Relaxed structures from a DFT study of the reaction AsCl3(g) → AsCl2* + Cl* (dissociative adsorption; the two halves go to opposite ends of two neighbouring dimers) at whichever two nearby dimer atoms give the lowest path (bare Si and bare Si) on clean Si(001)-2×1

They can include metastable forms and reference structures, such as a clean host or a free molecule. Learned potentials proposed many of the starting structures, and made any amorphous part.

A slab (AsCl3H32Si112), relaxed in r2SCAN+rVV10 with the first 64 atoms held:
148
Lattice="15.3748 0 0 0 15.3748 0 0 0 27.5" pbc="T T F"
H 1.922 0.789 6
H 5.766 0.789 6
H 9.609 0.789 6
H 13.453 0.789 6
H 1.922 3.055 6
H 5.766 3.055 6
H 9.609 3.055 6
H 13.453 3.055 6
H 1.922 4.633 6
H 5.766 4.633 6
H 9.609 4.633 6
H 13.453 4.633 6
H 1.922 6.899 6
H 5.766 6.899 6
H 9.609 6.899 6
H 13.453 6.899 6
H 1.922 8.476 6
H 5.766 8.476 6
H 9.609 8.476 6
H 13.453 8.476 6
H 1.922 10.742 6
H 5.766 10.742 6
H 9.609 10.742 6
H 13.453 10.742 6
H 1.922 12.32 6
H 5.766 12.32 6
H 9.609 12.32 6
H 13.453 12.32 6
H 1.922 14.586 6
H 5.766 14.586 6
H 9.609 14.586 6
H 13.453 14.586 6
Si 1.922 1.922 6.968
Si 5.766 1.922 6.968
Si 9.609 1.922 6.968
Si 13.453 1.922 6.968
Si 1.922 5.766 6.968
Si 5.766 5.766 6.968
Si 9.609 5.766 6.968
Si 13.453 5.766 6.968
Si 1.922 9.609 6.968
Si 5.766 9.609 6.968
Si 9.609 9.609 6.968
Si 13.453 9.609 6.968
Si 1.922 13.453 6.968
Si 5.766 13.453 6.968
Si 9.609 13.453 6.968
Si 13.453 13.453 6.968
Si 0 1.922 8.327
Si 3.844 1.922 8.327
Si 7.687 1.922 8.327
Si 11.531 1.922 8.327
Si 0 5.766 8.327
Si 3.844 5.766 8.327
Si 7.687 5.766 8.327
Si 11.531 5.766 8.327
Si 0 9.609 8.327
Si 3.844 9.609 8.327
Si 7.687 9.609 8.327
Si 11.531 9.609 8.327
Si 0 13.453 8.327
Si 3.844 13.453 8.327
Si 7.687 13.453 8.327
Si 11.531 13.453 8.327
Si 3.862 -0.001 9.689
Si 7.624 -0.001 9.686
Si 15.31 0 9.683
Si 3.902 3.842 9.679
Si 7.672 3.844 9.687
Si 11.588 3.846 9.689
Si 15.354 3.842 9.684
Si 3.858 7.686 9.683
Si 7.632 7.687 9.679
Si 11.563 7.684 9.677
Si 15.314 7.687 9.68
Si 3.901 11.535 9.676
Si 7.673 11.533 9.685
Si 11.594 11.533 9.684
Si 15.357 11.533 9.682
Si 11.541 15.372 9.692
Si 1.89 -0.001 10.942
Si 1.948 3.841 10.938
Si 1.891 7.688 10.941
Si 9.596 7.682 10.923
Si 1.95 11.535 10.937
Si 9.64 11.533 10.948
Si 9.632 3.849 10.959
Si 9.571 15.364 10.957
Si 13.424 -0.001 11.144
Si 5.789 3.837 11.135
Si 13.48 3.844 11.144
Si 5.741 7.686 11.129
Si 13.434 7.687 11.143
Si 5.787 11.544 11.128
Si 13.484 11.533 11.14
Si 5.741 15.372 11.151
Si 9.663 9.596 12.237
Si 1.924 1.922 12.267
Si 9.608 1.918 12.279
Si 1.919 5.762 12.264
Si 9.639 5.782 12.272
Si 1.923 9.615 12.262
Si 9.607 13.442 12.3
Si 1.924 13.453 12.269
Si 5.74 5.763 12.533
Si 5.736 9.619 12.516
Si 13.461 9.614 12.547
Si 5.766 1.922 12.558
Si 13.455 1.921 12.553
Si 13.457 5.763 12.552
Si 5.77 13.448 12.566
Si 13.454 13.452 12.553
Si 7.796 9.611 13.686
Si 0.11 1.816 13.804
Si 7.793 1.806 13.819
Si 3.736 2.03 13.807
Si 11.428 2.016 13.808
Si 3.726 5.658 13.799
Si 11.425 5.7 13.798
Si 7.775 5.793 13.765
Si 0.11 5.874 13.805
Si 0.112 9.502 13.8
Si 3.731 9.721 13.798
Si 11.43 9.698 13.784
Si 3.736 13.342 13.809
Si 11.436 13.334 13.821
Si 7.792 13.547 13.847
Si 0.109 13.556 13.805
Si 2.853 -0.001 14.541
Si 0.997 3.846 14.539
Si 8.727 3.811 14.548
Si 2.857 7.691 14.537
Si 0.998 11.528 14.54
Si 8.721 11.54 14.614
Si 10.549 15.359 14.552
Si 8.485 7.73 14.895
Si 10.884 7.705 14.92
Si 10.938 3.857 15.239
Si 0.628 -0.001 15.26
Si 8.323 -0.001 15.274
Si 3.222 3.847 15.268
Si 0.632 7.689 15.265
Si 3.224 11.527 15.271
Si 10.971 11.508 15.28
Cl 5.543 7.73 16.603
Cl 11.476 7.714 16.922
As 7.677 7.899 17.172
Cl 7.862 10.096 17.327

A slab (AsCl3H32Si112), relaxed in r2SCAN+rVV10 with the first 64 atoms held:
148
Lattice="15.3748 0 0 0 15.3748 0 0 0 27.5" pbc="T T F"
H 1.922 0.789 6
H 5.766 0.789 6
H 9.609 0.789 6
H 13.453 0.789 6
H 1.922 3.055 6
H 5.766 3.055 6
H 9.609 3.055 6
H 13.453 3.055 6
H 1.922 4.633 6
H 5.766 4.633 6
H 9.609 4.633 6
H 13.453 4.633 6
H 1.922 6.899 6
H 5.766 6.899 6
H 9.609 6.899 6
H 13.453 6.899 6
H 1.922 8.476 6
H 5.766 8.476 6
H 9.609 8.476 6
H 13.453 8.476 6
H 1.922 10.742 6
H 5.766 10.742 6
H 9.609 10.742 6
H 13.453 10.742 6
H 1.922 12.32 6
H 5.766 12.32 6
H 9.609 12.32 6
H 13.453 12.32 6
H 1.922 14.586 6
H 5.766 14.586 6
H 9.609 14.586 6
H 13.453 14.586 6
Si 1.922 1.922 6.968
Si 5.766 1.922 6.968
Si 9.609 1.922 6.968
Si 13.453 1.922 6.968
Si 1.922 5.766 6.968
Si 5.766 5.766 6.968
Si 9.609 5.766 6.968
Si 13.453 5.766 6.968
Si 1.922 9.609 6.968
Si 5.766 9.609 6.968
Si 9.609 9.609 6.968
Si 13.453 9.609 6.968
Si 1.922 13.453 6.968
Si 5.766 13.453 6.968
Si 9.609 13.453 6.968
Si 13.453 13.453 6.968
Si 0 1.922 8.327
Si 3.844 1.922 8.327
Si 7.687 1.922 8.327
Si 11.531 1.922 8.327
Si 0 5.766 8.327
Si 3.844 5.766 8.327
Si 7.687 5.766 8.327
Si 11.531 5.766 8.327
Si 0 9.609 8.327
Si 3.844 9.609 8.327
Si 7.687 9.609 8.327
Si 11.531 9.609 8.327
Si 0 13.453 8.327
Si 3.844 13.453 8.327
Si 7.687 13.453 8.327
Si 11.531 13.453 8.327
Si 11.553 0.002 9.691
Si 15.315 -0.001 9.682
Si 3.892 3.841 9.669
Si 11.589 3.846 9.69
Si 15.354 3.84 9.682
Si 7.674 3.854 9.69
Si 3.867 7.688 9.686
Si 7.632 7.686 9.682
Si 11.561 7.685 9.677
Si 15.325 7.684 9.673
Si 3.892 11.532 9.675
Si 7.649 11.527 9.678
Si 11.572 11.534 9.692
Si 15.351 11.535 9.683
Si 3.87 15.372 9.695
Si 7.646 15.373 9.697
Si 1.946 3.837 10.936
Si 1.898 7.689 10.939
Si 9.597 7.714 10.93
Si 1.944 11.533 10.94
Si 9.603 11.558 10.946
Si 1.894 15.371 10.943
Si 9.64 3.866 10.969
Si 9.598 15.371 10.975
Si 5.774 3.834 11.112
Si 13.481 3.821 11.144
Si 5.747 7.698 11.144
Si 13.443 7.679 11.123
Si 5.768 11.53 11.129
Si 13.473 11.546 11.135
Si 13.435 15.368 11.144
Si 5.758 15.355 11.154
Si 9.561 9.623 12.245
Si 1.919 1.92 12.268
Si 9.655 1.939 12.285
Si 1.923 5.76 12.255
Si 9.624 5.824 12.29
Si 1.921 9.611 12.264
Si 1.919 13.451 12.275
Si 9.606 13.453 12.321
Si 5.739 1.925 12.53
Si 5.716 5.748 12.512
Si 13.491 5.755 12.528
Si 13.49 9.608 12.506
Si 13.443 1.906 12.566
Si 5.762 9.621 12.55
Si 5.776 13.43 12.568
Si 13.437 13.452 12.567
Si 7.738 5.76 13.744
Si 11.446 9.679 13.694
Si 0.104 1.805 13.806
Si 7.764 1.899 13.784
Si 11.414 1.897 13.825
Si 3.729 2.029 13.806
Si 11.497 5.609 13.821
Si 3.72 5.652 13.8
Si 0.126 5.865 13.801
Si 0.113 9.498 13.802
Si 3.733 9.72 13.797
Si 7.795 9.732 13.781
Si 3.739 13.329 13.806
Si 11.405 13.462 13.817
Si 0.099 13.555 13.805
Si 7.784 13.263 13.857
Si 0.997 3.83 14.539
Si 2.857 7.69 14.534
Si 10.713 7.651 14.511
Si 0.985 11.53 14.543
Si 8.726 15.279 14.533
Si 2.863 15.363 14.537
Si 8.757 3.841 14.59
Si 8.357 7.714 14.859
Si 10.696 11.52 14.994
Si 10.992 3.778 15.236
Si 10.934 15.362 15.152
Si 3.223 3.843 15.272
Si 0.629 7.682 15.266
Si 3.211 11.521 15.27
Si 8.29 11.468 15.336
Si 0.641 15.367 15.258
Cl 5.554 7.767 16.653
Cl 11.687 11.403 16.835
As 7.701 7.694 17.188
Cl 7.95 5.519 17.481

A slab (AsCl3H32Si112), relaxed in r2SCAN+rVV10 with the first 64 atoms held:
148
Lattice="15.3748 0 0 0 15.3748 0 0 0 27.5" pbc="T T F"
H 1.922 0.789 6
H 5.766 0.789 6
H 9.609 0.789 6
H 13.453 0.789 6
H 1.922 3.055 6
H 5.766 3.055 6
H 9.609 3.055 6
H 13.453 3.055 6
H 1.922 4.633 6
H 5.766 4.633 6
H 9.609 4.633 6
H 13.453 4.633 6
H 1.922 6.899 6
H 5.766 6.899 6
H 9.609 6.899 6
H 13.453 6.899 6
H 1.922 8.476 6
H 5.766 8.476 6
H 9.609 8.476 6
H 13.453 8.476 6
H 1.922 10.742 6
H 5.766 10.742 6
H 9.609 10.742 6
H 13.453 10.742 6
H 1.922 12.32 6
H 5.766 12.32 6
H 9.609 12.32 6
H 13.453 12.32 6
H 1.922 14.586 6
H 5.766 14.586 6
H 9.609 14.586 6
H 13.453 14.586 6
Si 1.922 1.922 6.968
Si 5.766 1.922 6.968
Si 9.609 1.922 6.968
Si 13.453 1.922 6.968
Si 1.922 5.766 6.968
Si 5.766 5.766 6.968
Si 9.609 5.766 6.968
Si 13.453 5.766 6.968
Si 1.922 9.609 6.968
Si 5.766 9.609 6.968
Si 9.609 9.609 6.968
Si 13.453 9.609 6.968
Si 1.922 13.453 6.968
Si 5.766 13.453 6.968
Si 9.609 13.453 6.968
Si 13.453 13.453 6.968
Si 0 1.922 8.327
Si 3.844 1.922 8.327
Si 7.687 1.922 8.327
Si 11.531 1.922 8.327
Si 0 5.766 8.327
Si 3.844 5.766 8.327
Si 7.687 5.766 8.327
Si 11.531 5.766 8.327
Si 0 9.609 8.327
Si 3.844 9.609 8.327
Si 7.687 9.609 8.327
Si 11.531 9.609 8.327
Si 0 13.453 8.327
Si 3.844 13.453 8.327
Si 7.687 13.453 8.327
Si 11.531 13.453 8.327
Si 3.863 0.001 9.692
Si 7.623 0.001 9.687
Si 11.541 0.002 9.69
Si 15.311 0 9.681
Si 3.902 3.839 9.678
Si 7.672 3.842 9.686
Si 11.594 3.842 9.683
Si 15.358 3.842 9.681
Si 3.858 7.688 9.684
Si 7.63 7.688 9.679
Si 11.562 7.69 9.676
Si 15.314 7.688 9.679
Si 3.903 11.533 9.681
Si 7.67 11.531 9.688
Si 11.587 11.528 9.688
Si 15.356 11.532 9.682
Si 1.89 -0.002 10.942
Si 1.95 3.84 10.938
Si 9.639 3.843 10.946
Si 1.89 7.685 10.943
Si 9.594 7.694 10.922
Si 1.948 11.532 10.939
Si 9.572 0.011 10.956
Si 9.631 11.527 10.958
Si 13.425 0.002 11.14
Si 5.786 3.828 11.132
Si 13.485 3.843 11.137
Si 5.741 7.688 11.132
Si 13.434 7.687 11.14
Si 5.789 11.54 11.139
Si 13.48 11.529 11.139
Si 5.742 0.002 11.156
Si 9.662 5.78 12.236
Si 1.922 1.921 12.269
Si 9.61 1.934 12.297
Si 1.92 5.759 12.266
Si 1.916 9.611 12.265
Si 9.637 9.594 12.271
Si 1.92 13.451 12.269
Si 9.611 13.457 12.277
Si 13.456 1.923 12.546
Si 5.735 5.755 12.519
Si 13.46 5.761 12.543
Si 5.739 9.613 12.538
Si 13.456 9.61 12.548
Si 13.457 13.453 12.544
Si 5.772 1.925 12.573
Si 5.767 13.453 12.566
Si 7.797 5.762 13.688
Si 0.106 1.816 13.803
Si 7.801 1.826 13.849
Si 3.733 2.031 13.811
Si 11.441 2.046 13.815
Si 3.729 5.654 13.8
Si 11.431 5.681 13.78
Si 0.106 5.869 13.803
Si 0.105 9.497 13.805
Si 7.776 9.584 13.769
Si 3.722 9.718 13.802
Si 11.426 9.675 13.793
Si 3.73 13.344 13.81
Si 11.433 13.359 13.801
Si 0.104 13.555 13.804
Si 7.8 13.571 13.822
Si 2.84 0.001 14.538
Si 10.565 0.018 14.547
Si 0.993 3.843 14.54
Si 2.852 7.684 14.538
Si 0.987 11.526 14.541
Si 8.736 11.566 14.549
Si 8.732 3.834 14.613
Si 8.485 7.645 14.895
Si 10.884 7.672 14.918
Si 10.951 11.519 15.234
Si 0.617 -0.001 15.261
Si 8.343 0.001 15.277
Si 3.217 3.848 15.271
Si 10.983 3.871 15.278
Si 0.627 7.683 15.266
Si 3.211 11.527 15.27
Cl 5.542 7.653 16.604
Cl 11.48 7.664 16.919
As 7.675 7.47 17.172
Cl 7.847 5.272 17.321

A slab (AsCl3H32Si112), relaxed in r2SCAN+rVV10 with the first 64 atoms held:
148
Lattice="15.3748 0 0 0 15.3748 0 0 0 27.5" pbc="T T F"
H 1.922 0.789 6
H 5.766 0.789 6
H 9.609 0.789 6
H 13.453 0.789 6
H 1.922 3.055 6
H 5.766 3.055 6
H 9.609 3.055 6
H 13.453 3.055 6
H 1.922 4.633 6
H 5.766 4.633 6
H 9.609 4.633 6
H 13.453 4.633 6
H 1.922 6.899 6
H 5.766 6.899 6
H 9.609 6.899 6
H 13.453 6.899 6
H 1.922 8.476 6
H 5.766 8.476 6
H 9.609 8.476 6
H 13.453 8.476 6
H 1.922 10.742 6
H 5.766 10.742 6
H 9.609 10.742 6
H 13.453 10.742 6
H 1.922 12.32 6
H 5.766 12.32 6
H 9.609 12.32 6
H 13.453 12.32 6
H 1.922 14.586 6
H 5.766 14.586 6
H 9.609 14.586 6
H 13.453 14.586 6
Si 1.922 1.922 6.968
Si 5.766 1.922 6.968
Si 9.609 1.922 6.968
Si 13.453 1.922 6.968
Si 1.922 5.766 6.968
Si 5.766 5.766 6.968
Si 9.609 5.766 6.968
Si 13.453 5.766 6.968
Si 1.922 9.609 6.968
Si 5.766 9.609 6.968
Si 9.609 9.609 6.968
Si 13.453 9.609 6.968
Si 1.922 13.453 6.968
Si 5.766 13.453 6.968
Si 9.609 13.453 6.968
Si 13.453 13.453 6.968
Si 0 1.922 8.327
Si 3.844 1.922 8.327
Si 7.687 1.922 8.327
Si 11.531 1.922 8.327
Si 0 5.766 8.327
Si 3.844 5.766 8.327
Si 7.687 5.766 8.327
Si 11.531 5.766 8.327
Si 0 9.609 8.327
Si 3.844 9.609 8.327
Si 7.687 9.609 8.327
Si 11.531 9.609 8.327
Si 0 13.453 8.327
Si 3.844 13.453 8.327
Si 7.687 13.453 8.327
Si 11.531 13.453 8.327
Si 3.863 -0.001 9.692
Si 15.309 0 9.682
Si 3.902 3.842 9.681
Si 7.67 3.844 9.688
Si 11.585 3.847 9.691
Si 15.354 3.843 9.683
Si 3.858 7.685 9.682
Si 7.633 7.687 9.679
Si 11.565 7.683 9.675
Si 15.315 7.687 9.68
Si 3.901 11.536 9.675
Si 7.673 11.533 9.685
Si 11.596 11.534 9.682
Si 15.357 11.533 9.682
Si 7.624 15.373 9.688
Si 11.538 15.371 9.694
Si 1.889 0.001 10.942
Si 1.948 3.843 10.938
Si 1.892 7.688 10.941
Si 9.599 7.678 10.92
Si 1.95 11.537 10.936
Si 9.641 11.536 10.943
Si 9.628 3.85 10.963
Si 9.569 15.359 10.963
Si 5.789 3.836 11.139
Si 13.478 3.844 11.143
Si 5.741 7.684 11.128
Si 13.435 7.688 11.141
Si 5.786 11.547 11.126
Si 13.485 11.533 11.139
Si 13.423 15.372 11.143
Si 5.742 15.371 11.155
Si 9.676 9.596 12.222
Si 1.919 1.924 12.269
Si 9.608 1.917 12.278
Si 1.917 5.763 12.264
Si 9.635 5.785 12.278
Si 1.926 9.616 12.259
Si 9.604 13.436 12.309
Si 1.922 13.454 12.269
Si 13.454 1.92 12.549
Si 5.74 5.763 12.538
Si 5.733 9.619 12.508
Si 13.462 9.614 12.544
Si 5.766 1.922 12.563
Si 13.455 5.764 12.551
Si 5.772 13.447 12.571
Si 13.453 13.451 12.552
Si 7.804 9.616 13.65
Si 0.105 1.817 13.806
Si 7.796 1.803 13.821
Si 3.732 2.033 13.808
Si 11.428 2.011 13.803
Si 3.723 5.657 13.801
Si 11.424 5.702 13.8
Si 7.771 5.794 13.779
Si 0.106 5.875 13.805
Si 0.114 9.503 13.795
Si 3.732 9.722 13.796
Si 11.433 9.702 13.781
Si 3.735 13.343 13.808
Si 11.437 13.324 13.824
Si 0.107 13.557 13.804
Si 7.793 13.534 13.86
Si 2.849 0 14.538
Si 0.989 3.847 14.541
Si 2.854 7.692 14.533
Si 0.998 11.529 14.538
Si 10.553 15.351 14.548
Si 8.731 3.808 14.554
Si 8.707 11.519 14.652
Si 8.484 7.749 14.881
Si 10.883 7.711 14.916
Si 10.945 3.853 15.234
Si 0.626 -0.001 15.261
Si 3.214 3.848 15.271
Si 0.63 7.693 15.263
Si 3.224 11.527 15.27
Si 10.979 11.502 15.291
Si 8.331 15.369 15.275
Cl 5.545 7.833 16.606
Cl 11.457 7.727 16.925
As 7.674 8.059 17.149
Cl 7.826 10.284 17.175

A slab (AsCl3H32Si112), relaxed in r2SCAN+rVV10 with the first 64 atoms held:
148
Lattice="15.3748 0 0 0 15.3748 0 0 0 27.5" pbc="T T F"
H 1.922 0.789 6
H 5.766 0.789 6
H 9.609 0.789 6
H 13.453 0.789 6
H 1.922 3.055 6
H 5.766 3.055 6
H 9.609 3.055 6
H 13.453 3.055 6
H 1.922 4.633 6
H 5.766 4.633 6
H 9.609 4.633 6
H 13.453 4.633 6
H 1.922 6.899 6
H 5.766 6.899 6
H 9.609 6.899 6
H 13.453 6.899 6
H 1.922 8.476 6
H 5.766 8.476 6
H 9.609 8.476 6
H 13.453 8.476 6
H 1.922 10.742 6
H 5.766 10.742 6
H 9.609 10.742 6
H 13.453 10.742 6
H 1.922 12.32 6
H 5.766 12.32 6
H 9.609 12.32 6
H 13.453 12.32 6
H 1.922 14.586 6
H 5.766 14.586 6
H 9.609 14.586 6
H 13.453 14.586 6
Si 1.922 1.922 6.968
Si 5.766 1.922 6.968
Si 9.609 1.922 6.968
Si 13.453 1.922 6.968
Si 1.922 5.766 6.968
Si 5.766 5.766 6.968
Si 9.609 5.766 6.968
Si 13.453 5.766 6.968
Si 1.922 9.609 6.968
Si 5.766 9.609 6.968
Si 9.609 9.609 6.968
Si 13.453 9.609 6.968
Si 1.922 13.453 6.968
Si 5.766 13.453 6.968
Si 9.609 13.453 6.968
Si 13.453 13.453 6.968
Si 0 1.922 8.327
Si 3.844 1.922 8.327
Si 7.687 1.922 8.327
Si 11.531 1.922 8.327
Si 0 5.766 8.327
Si 3.844 5.766 8.327
Si 7.687 5.766 8.327
Si 11.531 5.766 8.327
Si 0 9.609 8.327
Si 3.844 9.609 8.327
Si 7.687 9.609 8.327
Si 11.531 9.609 8.327
Si 0 13.453 8.327
Si 3.844 13.453 8.327
Si 7.687 13.453 8.327
Si 11.531 13.453 8.327
Si 3.871 0 9.698
Si 7.637 0.002 9.702
Si 11.528 0.005 9.703
Si 15.309 0.001 9.683
Si 3.897 3.837 9.668
Si 11.601 3.841 9.68
Si 15.362 3.84 9.678
Si 7.678 3.851 9.69
Si 3.864 7.691 9.679
Si 7.636 7.687 9.68
Si 11.57 7.692 9.669
Si 15.324 7.686 9.674
Si 3.899 11.532 9.679
Si 7.655 11.527 9.685
Si 11.573 11.527 9.689
Si 15.355 11.533 9.683
Si 1.951 3.834 10.935
Si 1.898 7.687 10.937
Si 9.611 7.721 10.917
Si 1.947 11.533 10.941
Si 1.89 15.371 10.941
Si 9.573 0.012 11.006
Si 9.656 3.842 10.952
Si 9.613 11.544 10.957
Si 13.42 -0.001 11.14
Si 5.775 3.818 11.114
Si 13.49 3.826 11.132
Si 5.742 7.705 11.13
Si 13.442 7.684 11.124
Si 5.775 11.539 11.14
Si 13.473 11.539 11.129
Si 5.752 15.364 11.169
Si 9.669 5.814 12.223
Si 1.917 1.918 12.269
Si 9.593 1.956 12.328
Si 1.927 5.758 12.251
Si 1.914 9.609 12.264
Si 9.541 9.605 12.271
Si 9.547 13.444 12.315
Si 1.915 13.452 12.275
Si 5.705 5.752 12.476
Si 13.491 5.755 12.519
Si 13.473 9.61 12.516
Si 13.442 13.451 12.548
Si 5.763 1.929 12.569
Si 13.443 1.916 12.558
Si 5.754 9.618 12.551
Si 5.785 13.438 12.582
Si 7.78 5.726 13.584
Si 11.425 9.672 13.716
Si 0.1 1.807 13.806
Si 3.729 2.028 13.806
Si 11.423 2.039 13.827
Si 11.497 5.581 13.795
Si 3.726 5.652 13.795
Si 0.124 5.863 13.791
Si 0.103 9.497 13.801
Si 3.727 9.724 13.799
Si 7.765 9.738 13.82
Si 3.736 13.338 13.803
Si 11.403 13.379 13.783
Si 0.093 13.555 13.804
Si 7.779 1.882 13.859
Si 7.795 13.356 13.869
Si 10.519 0.019 14.541
Si 0.995 3.831 14.537
Si 10.713 7.618 14.48
Si 2.851 7.69 14.523
Si 0.978 11.529 14.542
Si 2.851 15.367 14.538
Si 8.581 3.916 14.825
Si 8.355 7.64 14.803
Si 10.612 11.503 15.015
Si 8.309 15.331 15.111
Si 3.22 3.844 15.268
Si 10.945 3.842 15.304
Si 0.626 7.678 15.258
Si 3.202 11.53 15.266
Si 8.218 11.509 15.338
Si 0.625 15.368 15.261
Cl 5.579 7.435 16.696
Cl 7.669 4.634 16.816
Cl 11.643 11.433 16.837
As 7.699 7.082 17.051
